Relaxed point defects in Sr2AuGe2 (C2/m)

Each is one defect in a periodic cell, named by the atoms that it adds and removes. Nearby atoms may have rearranged, and its site needn't be the most stable one. Unless it was free, the lattice is the bulk crystal's, which may come from another functional.

One interstitial H atom (Au8Ge16HSr16), relaxed in r2SCAN with the lattice free:
41
Lattice="0 -9.0742 0 -5.2988 0 10.053 -11.6457 0 -0.0443" pbc="T T T"
Ge -0.937 -9.064 0.752
Ge -6.728 -6.779 0.832
Ge -0.937 -4.495 0.752
Ge -6.678 -2.242 0.891
Sr -9.973 -6.779 1.52
Sr -9.961 -2.242 1.526
Sr -4.152 -9.054 1.56
Sr -4.152 -4.505 1.56
Au -1.718 -6.779 1.823
Au -1.66 -2.242 1.818
Au -7.51 -9.06 1.875
Au -7.51 -4.499 1.875
Ge -9.224 -9.024 3.936
Ge -9.224 -4.535 3.936
Ge -3.275 -2.242 3.919
Sr -12.633 -9.025 3.956
Sr -6.818 -6.779 4.037
Ge -3.395 -6.779 3.972
Sr -12.633 -4.534 3.956
Sr -6.775 -2.242 4.166
Sr -10.171 -2.242 6.035
Ge -7.856 -8.958 6.101
Ge -13.635 -6.779 6.073
Sr -10.232 -6.779 6.056
Ge -7.856 -4.601 6.101
Sr -4.364 -4.397 6.065
Ge -13.51 -2.242 6.062
Sr -4.364 -0.088 6.065
H -5.504 -2.242 6.288
Au -9.446 -9.06 8.228
Au -15.242 -6.779 8.151
Au -9.446 -4.499 8.228
Au -15.148 -2.242 8.23
Sr -6.877 -2.242 8.354
Sr -12.783 -9.057 8.536
Sr -6.966 -6.779 8.493
Sr -12.783 -4.502 8.536
Ge -15.978 -9.022 9.252
Ge -10.203 -6.779 9.275
Ge -15.978 -4.537 9.252
Ge -10.198 -2.242 9.268

One interstitial F atom (Au14FGe28Sr28), relaxed in r2SCAN with the lattice free:
71
Lattice="11.6095 0 0.0295 -16.905 0 10.0454 51.2243 -15.9128 -20.0465" pbc="T T T"
Ge 50.375 -15.911 -19.195
Sr 58.72 -15.911 -18.463
Au 55.394 -15.911 -18.244
Ge 53.804 -15.911 -16.154
Sr 44.46 -13.615 -16.076
Ge 47.84 -13.606 -16.118
Sr 50.275 -15.911 -15.89
Ge 43.614 -15.911 -13.962
Sr 46.92 -15.911 -14
Sr 41.118 -13.773 -13.988
Ge 43.486 -11.379 -13.952
Sr 46.881 -11.313 -13.99
Ge 49.196 -13.524 -13.949
F 51.524 -15.911 -13.772
Au 41.857 -11.374 -11.854
Au 36.03 -13.642 -11.839
Sr 38.591 -15.911 -11.711
Au 42.045 -15.911 -11.715
Sr 38.489 -11.362 -11.573
Sr 44.33 -13.631 -11.519
Ge 35.276 -11.362 -10.776
Ge 29.453 -9.101 -10.818
Ge 46.903 -15.911 -10.748
Ge 41.136 -13.616 -10.741
Ge 39.203 -13.655 -9.277
Ge 27.587 -9.098 -9.252
Ge 33.414 -11.366 -9.211
Sr 30.183 -11.347 -8.473
Sr 24.364 -9.087 -8.485
Sr 30.169 -6.821 -8.47
Sr 35.999 -13.649 -8.441
Au 26.804 -11.373 -8.207
Au 32.618 -9.085 -8.175
Au 26.813 -6.823 -8.189
Au 32.637 -13.645 -8.141
Ge 25.141 -11.399 -6.07
Ge 30.949 -9.082 -6.063
Ge 25.145 -6.826 -6.078
Sr 33.337 -11.36 -5.983
Sr 27.514 -9.103 -6.02
Sr 21.71 -6.805 -6.035
Sr 24.215 -9.098 -3.976
Sr 18.41 -6.81 -3.99
Sr 12.562 -4.595 -3.989
Ge 20.786 -9.085 -3.92
Ge 14.982 -6.823 -3.935
Ge 20.777 -4.53 -3.921
Au 19.135 -9.08 -1.799
Au 13.33 -6.828 -1.814
Au 19.148 -4.535 -1.823
Au 13.32 -2.267 -1.809
Sr 15.771 -9.091 -1.515
Sr 21.575 -6.818 -1.5
Sr 15.78 -4.546 -1.542
Sr 10.011 -2.277 -1.518
Ge 18.353 -6.808 -0.758
Ge 12.566 -4.546 -0.745
Ge 6.817 -2.293 -0.74
Ge 4.884 -2.253 0.724
Ge 16.486 -6.811 0.808
Ge 10.704 -4.542 0.82
Sr 7.474 -4.561 1.557
Sr 1.68 -2.259 1.56
Au 4.094 -4.535 1.824
Au 9.928 -2.263 1.889
Ge -3.385 -2.303 3.929
Sr -0.983 -4.549 4.019
Ge 2.431 -4.51 3.961
Sr 4.845 -2.294 4
Ge -2.028 -2.385 6.098
Sr 1.503 -2.135 6.088

One interstitial N atom (Au14Ge28NSr28), relaxed in r2SCAN with the lattice free:
71
Lattice="11.5944 -0.0042 0.0582 -16.8585 0.0178 10.0389 -51.1024 -15.8634 19.972" pbc="T T T"
Ge -0.918 -0.021 0.764
Sr 7.458 -0.014 1.607
Au 4.104 -0.011 1.875
Ge -3.287 -2.303 3.932
Sr -0.97 0.002 4.01
Sr -6.76 -2.205 4.088
Sr -10.123 -2.317 6.031
Ge -7.725 -4.635 6.073
Sr -4.287 -4.516 6.053
Ge -1.858 -2.303 6.115
Sr -4.264 -0.078 6.103
N -6.514 -0.978 6.203
Au -9.336 -4.527 8.196
Au -15.067 -2.28 8.226
Au -9.469 0.007 8.284
Sr -6.831 -2.192 8.39
Sr -12.691 -4.554 8.513
Ge -21.712 -6.803 9.204
Ge -15.916 -4.55 9.23
Ge -10.069 -2.284 9.307
Ge -23.56 -6.799 10.795
Ge -17.787 -4.524 10.776
Ge -11.967 -2.258 10.864
Sr -20.994 -9.075 11.547
Sr -26.784 -6.813 11.508
Sr -20.99 -4.535 11.566
Sr -15.195 -2.274 11.585
Au -24.345 -9.073 11.846
Au -18.55 -6.803 11.862
Au -24.345 -4.522 11.864
Au -18.528 -2.268 11.865
Sr -29.419 -9.063 13.995
Ge -26.012 -9.061 13.96
Sr -23.612 -6.814 14.017
Ge -20.207 -6.798 13.99
Ge -25.991 -4.55 13.956
Sr -17.815 -4.559 14.03
Sr -38.546 -11.342 16.001
Sr -32.738 -9.074 16.029
Ge -30.343 -11.368 16.092
Ge -36.16 -9.055 16.07
Ge -30.364 -6.794 16.102
Sr -26.96 -6.818 16.075
Au -37.813 -13.601 18.181
Au -32.011 -11.34 18.203
Au -37.816 -9.067 18.18
Au -32.012 -6.793 18.199
Sr -41.158 -13.575 18.523
Sr -35.369 -11.33 18.509
Sr -29.571 -9.064 18.542
Sr -35.359 -6.802 18.498
Ge -44.367 -13.581 19.24
Ge -38.59 -11.329 19.231
Ge -32.794 -9.059 19.245
Ge -46.239 -13.595 20.799
Ge -40.43 -11.322 20.837
Ge -34.622 -9.062 20.86
Sr -49.464 -13.571 21.54
Sr -43.65 -11.306 21.561
Au -41.219 -13.598 21.881
Au -47.007 -11.315 21.86
Ge -48.744 -15.84 23.88
Ge -54.465 -13.603 23.947
Sr -46.278 -13.593 23.997
Sr -52.09 -11.316 24.003
Ge -48.659 -11.311 23.964
Ge -59.039 -15.727 26.113
Ge -53.019 -13.585 26.109
Sr -49.64 -13.571 26.06
Sr -63.819 -15.845 28.482
Ge -55.39 -15.838 29.319

One interstitial C atom (Au14CGe28Sr28), relaxed in r2SCAN with the lattice free:
71
Lattice="11.5857 0 0.1385 -16.7763 0 10.0636 50.9311 -15.809 -19.9195" pbc="T T T"
Sr 44.149 -13.688 -15.918
Ge 47.579 -13.566 -15.909
Sr 40.939 -13.688 -13.873
Ge 43.266 -11.368 -13.8
Sr 46.664 -11.312 -13.816
Ge 49.094 -13.566 -13.743
Au 35.85 -13.546 -11.758
Au 41.619 -11.31 -11.7
Sr 38.264 -11.29 -11.385
Sr 44.106 -13.462 -11.172
Ge 29.214 -9.065 -10.806
Ge 40.822 -13.529 -10.652
Ge 35.023 -11.26 -10.74
Ge 27.512 -9.065 -9.059
Ge 33.289 -11.26 -8.987
Ge 39.075 -13.529 -8.937
Sr 35.791 -13.462 -8.416
Sr 24.26 -9.046 -8.438
Sr 30.052 -6.8 -8.369
Sr 30.047 -11.29 -8.342
Au 32.461 -13.546 -7.968
Au 26.693 -11.31 -8.026
Au 32.488 -9.028 -7.955
Au 26.695 -6.818 -8.024
Ge 25.046 -11.368 -5.927
Ge 30.836 -9.034 -5.853
Sr 21.64 -6.774 -5.91
Ge 25.043 -6.812 -5.922
Sr 33.233 -11.312 -5.772
Sr 27.433 -9.071 -5.841
Sr 12.509 -4.534 -3.96
Ge 14.907 -6.812 -3.879
Sr 18.31 -6.774 -3.892
Sr 24.103 -9.071 -3.822
Ge 20.699 -9.034 -3.81
Ge 20.697 -4.478 -3.806
Au 13.254 -6.818 -1.777
Au 13.281 -2.299 -1.764
Au 19.047 -9.028 -1.708
Au 19.049 -4.536 -1.706
Sr 15.69 -9.046 -1.363
Sr 15.695 -4.556 -1.39
Sr 21.483 -6.8 -1.294
Sr 9.951 -2.383 -1.316
Ge 6.667 -2.317 -0.796
Ge 18.231 -6.781 -0.674
Ge 12.454 -4.585 -0.746
Ge -0.917 -0.018 0.792
Ge 4.92 -2.317 0.919
Ge 10.72 -4.585 1.008
Ge 16.528 -6.781 1.074
Sr 1.637 -2.383 1.44
Sr 7.478 -4.556 1.652
Au 4.123 -0.018 1.714
Sr 7.471 -0.018 1.663
Au 4.124 -4.536 1.968
Au 9.892 -2.299 2.026
Ge 2.242 -0.018 3.591
Ge -3.352 -2.28 4.01
Sr -1.025 -0.018 4.013
Sr -0.921 -4.534 4.084
Ge 2.476 -4.478 4.068
Sr 4.804 -2.158 4.14
C 3.198 -0.018 5.163
Ge -1.837 -2.28 6.177
Sr 1.593 -2.158 6.185
Sr -4.164 -0.018 6.175
Ge -7.43 -0.018 6.596
Sr -12.66 -0.018 8.524
Au -9.312 -0.018 8.474
Ge -4.272 -0.018 9.395

One interstitial Cu atom (Au14CuGe28Sr28), relaxed in r2SCAN with the lattice free:
71
Lattice="11.5582 0 0.0779 -16.7901 0 10.1468 50.9175 -15.8442 -20.1768" pbc="T T T"
Ge 49.981 -15.821 -19.391
Sr 58.346 -15.809 -18.54
Ge 47.585 -13.585 -16.167
Ge 53.333 -15.832 -16.13
Sr 44.145 -13.601 -16.131
Sr 46.628 -15.829 -14.07
Sr 40.837 -13.589 -14.057
Sr 46.621 -11.315 -14.05
Ge 49.017 -13.588 -13.99
Ge 43.22 -11.328 -14.016
Au 35.785 -13.554 -11.964
Au 41.56 -11.313 -11.892
Au 41.589 -15.813 -11.807
Sr 38.217 -11.316 -11.556
Sr 38.212 -15.8 -11.533
Sr 43.997 -13.544 -11.528
Ge 46.515 -15.795 -10.869
Ge 34.989 -11.312 -10.883
Ge 29.21 -9.065 -10.922
Ge 40.767 -13.56 -10.815
Ge 33.23 -11.312 -9.185
Ge 27.451 -9.065 -9.224
Ge 38.986 -13.572 -9.142
Sr 35.767 -13.576 -8.492
Sr 29.997 -11.315 -8.504
Sr 24.218 -9.062 -8.543
Sr 29.988 -6.8 -8.531
Au 26.65 -11.321 -8.166
Au 26.662 -6.797 -8.183
Au 32.441 -13.58 -8.144
Au 32.429 -9.056 -8.127
Ge 24.989 -11.32 -6.055
Ge 25.016 -6.792 -6.06
Sr 33.162 -11.319 -5.955
Sr 27.383 -9.058 -5.994
Ge 30.768 -9.057 -6.016
Sr 21.576 -6.776 -6.024
Ge 14.89 -6.789 -3.96
Sr 12.501 -4.548 -4.04
Sr 24.052 -9.062 -3.943
Ge 20.65 -9.048 -3.909
Sr 18.268 -6.787 -3.949
Ge 20.64 -4.488 -3.87
Au 13.216 -6.823 -1.856
Au 13.205 -2.266 -1.924
Au 18.991 -9.063 -1.784
Au 19.019 -4.564 -1.699
Sr 9.895 -2.266 -1.5
Sr 15.648 -9.061 -1.448
Sr 21.428 -6.833 -1.42
Sr 15.642 -4.577 -1.425
Ge 12.387 -4.582 -0.839
Ge 18.198 -6.817 -0.707
Ge 6.775 -2.266 -0.608
Ge 4.833 -2.266 0.849
Ge 10.622 -4.555 0.864
Ge 16.417 -6.804 0.966
Sr 1.594 -2.266 1.155
Sr 7.428 -4.568 1.637
Au 4.092 -4.518 1.927
Au 9.846 -2.266 1.907
Au 4.092 -0.015 1.927
Cu 1.817 -2.266 3.895
Sr -0.926 -4.47 4.043
Ge 2.416 -4.545 4.047
Ge -3.343 -2.266 4
Sr -0.926 -0.062 4.043
Sr 4.87 -2.266 4.129
Ge -1.918 -2.266 6.191
Ge -7.708 -0.045 6.199
Sr 1.373 -2.266 6.547
